Relaxed structures from a DFT study of the gas-phase ligand exchange WH2Cp2 + Al(CH3)3 → WH2(CH3)Cp + Al(CH3)2Cp

They can include metastable forms and fragments. Learned potentials proposed many of the starting structures.

A free molecule (6 C, 10 H and 1 W atoms, singlet), relaxed in ωB97X-D3(BJ):
17
pbc="F F F"
W 0.181 0.399 0.411
C 0.547 2.392 0.974
H 0.923 2.491 2.007
H -0.394 2.972 0.891
H 1.296 2.834 0.288
C -0.563 -0.144 -1.541
H -0.788 0.565 -2.337
C 0.681 -0.86 -1.342
H 1.601 -0.724 -1.911
C 0.468 -1.864 -0.341
H 1.225 -2.548 0.037
C -0.845 -1.754 0.128
H -1.284 -2.339 0.935
C -1.491 -0.679 -0.566
H -2.53 -0.38 -0.434
H -0.651 -0.085 1.808
H 1.624 -0.275 0.993

The reactants' complex (1 Al, 13 C, 21 H and 1 W atoms, singlet), relaxed in ωB97X-D3(BJ):
36
pbc="F F F"
W 0.196 0.853 0.776
C -0.541 0.433 2.974
H 0.111 0.498 3.843
C -1.286 1.501 2.412
H -1.329 2.519 2.796
C -1.993 0.987 1.273
H -2.695 1.542 0.655
C -1.667 -0.399 1.121
H -2.119 -1.098 0.424
C -0.749 -0.72 2.178
H -0.287 -1.693 2.33
C 1.848 2.425 0.178
H 2.701 2.66 0.812
C 1.798 1.398 -0.797
H 2.604 0.712 -1.044
C 0.498 1.399 -1.408
H 0.192 0.818 -2.273
C -0.255 2.431 -0.762
H -1.273 2.721 -1.013
C 0.578 3.055 0.226
H 0.301 3.88 0.88
H 1.463 0.896 1.89
H 1.112 -0.575 0.544
Al 0.112 -1.507 -0.977
C -1.508 -1.131 -2.1
H -2.251 -1.943 -1.998
H -1.24 -1.095 -3.172
H -2.041 -0.189 -1.879
C -0.086 -3.155 0.119
H 0.748 -3.313 0.827
H -0.056 -4.008 -0.584
H -1.028 -3.264 0.685
C 1.78 -1.607 -2.056
H 2.694 -1.699 -1.441
H 1.717 -2.539 -2.65
H 1.949 -0.796 -2.786
